Relaxed surfaces of NaGeP (P63mc)

Miller indices refer to the conventional cell with roughly a = 3.7 Å, c = 11.1 Å. A slab's termination, or an adsorbate's site, needn't be the most stable one. Unless it was free, the lattice is the bulk crystal's, which may come from another functional.

A (0001) slab (4 Ge, 4 Na and 4 P atoms), relaxed in r2SCAN+rVV10 with the first 2 atoms held:
12
Lattice="3.6319 0 0 0 6.2907 0 0 0 26.0108" pbc="T T F"
Na 0 2.097 13.005
Na 1.816 5.242 13.005
Na 1.816 1.084 7.771
P 1.816 5.246 9.529
P 0 2.091 9.59
Ge 1.816 3.176 10.691
Ge 0 6.261 10.727
P 1.816 1.028 15.129
P 0 4.209 15.086
Ge 1.816 3.13 16.207
Ge 0 0.017 16.322
Na 0 4.135 18.25

A (10-10) slab (10 Ge, 10 Na and 10 P atoms), relaxed in r2SCAN+rVV10:
30
Lattice="3.6319 0 0 0 11.1908 0 0 0 30.5467" pbc="T T F"
Ge 0 8.889 7.83
Na 1.816 0.264 8.388
P 1.816 7.49 8.378
Na 0 5.278 9.293
P 0 2.226 9.392
Ge 1.816 8.806 10.475
Ge 1.816 3.122 10.579
Na 0 0.081 11.475
P 0 7.607 11.515
Na 1.816 5.465 12.586
P 1.816 2.035 12.744
Ge 0 8.789 13.598
Ge 0 3.178 13.793
P 1.816 7.624 14.645
Na 1.816 11.117 14.757
Na 0 5.521 15.79
P 0 2.029 15.901
Ge 1.816 8.773 16.754
Ge 1.816 3.194 16.948
P 0 7.63 17.803
Na 0 11.061 17.961
P 1.816 2.012 19.032
Na 1.816 5.676 19.072
Ge 0 8.718 19.968
Ge 0 3.211 20.072
P 1.816 7.821 21.155
Na 1.816 10.873 21.254
P 0 1.894 22.169
Na 0 5.86 22.159
Ge 1.816 3.294 22.717

A (0001) slab (2 Ge, 2 Na and 2 P atoms), relaxed in r2SCAN+rVV10 with the first 3 atoms held:
6
Lattice="3.6319 0 0 -1.816 3.1453 0 0 0 23.6786" pbc="T T F"
P 0 2.097 9.509
Ge 0 0 10.673
Na 0 2.097 13.005
Na 1.816 1.048 7.473
P 1.816 1.048 14.93
Ge 0 0 16.078

A (10-13) slab (10 Ge, 10 Na and 10 P atoms), relaxed in r2SCAN+rVV10 with the first 12 atoms held:
30
Lattice="3.6319 0 0 1.816 14.6381 0 0 0 26.1412" pbc="T T F"
Ge 3.632 11.009 11.517
Na 1.816 13.468 12.219
P 3.632 8.768 12.37
Na 3.632 5.811 12.62
Ge 3.632 2.677 12.72
P 1.816 1.111 12.771
Ge 1.816 8.982 13.922
Na 3.632 11.441 14.624
P 1.816 6.74 14.774
Na 1.816 3.784 15.025
Ge 1.816 0.649 15.124
P 1.816 13.721 15.175
Na 3.632 1.726 7.47
P 1.816 4.525 7.696
Na 3.632 10.98 7.748
P 3.632 13.725 7.76
Ge 3.632 6.018 7.994
Ge 1.816 13.356 9.283
P 1.816 10.908 9.927
Na 1.816 0.853 10.07
Ge 1.816 4.637 10.147
Na 1.816 7.901 10.094
P 3.632 3.06 10.363
Ge 3.632 7.031 16.324
P 3.632 4.843 17.301
Na 1.816 9.358 17.317
Na 3.632 1.313 17.538
Ge 1.816 12.923 17.471
P 3.632 11.501 17.58
Ge 1.816 3.811 18.259

A (10-12) slab (10 Ge, 10 Na and 10 P atoms), relaxed in r2SCAN+rVV10 with the first 11 atoms held:
30
Lattice="3.6319 0 0 0 12.8377 0 0 0 28.5292" pbc="T T F"
Na 0 7.654 12.209
Ge 0 4.593 12.894
Ge 1.816 11.012 12.894
Na 0 0.721 13.123
P 1.816 3.064 13.237
P 1.816 8.97 14.151
Na 1.816 6.113 14.95
Ge 1.816 3.052 15.636
Ge 0 9.471 15.636
Na 1.816 12.018 15.864
P 0 1.523 15.979
P 1.816 5.444 7.644
Ge 0 6.975 7.734
Na 0 2.483 7.926
P 1.816 12.795 8.704
Na 1.816 9.84 9.118
Ge 1.816 5.956 10.071
Ge 0 12.745 10.234
P 0 4.433 10.506
Na 1.816 2.183 10.639
P 0 10.567 11.368
P 0 7.405 16.899
Na 0 4.465 17.644
Ge 0 1.337 18.358
Ge 1.816 7.997 18.363
Na 0 10.567 18.761
P 1.816 12.778 18.879
P 1.816 6.009 19.72
Na 1.816 2.487 20.383
Ge 0 5.045 20.746
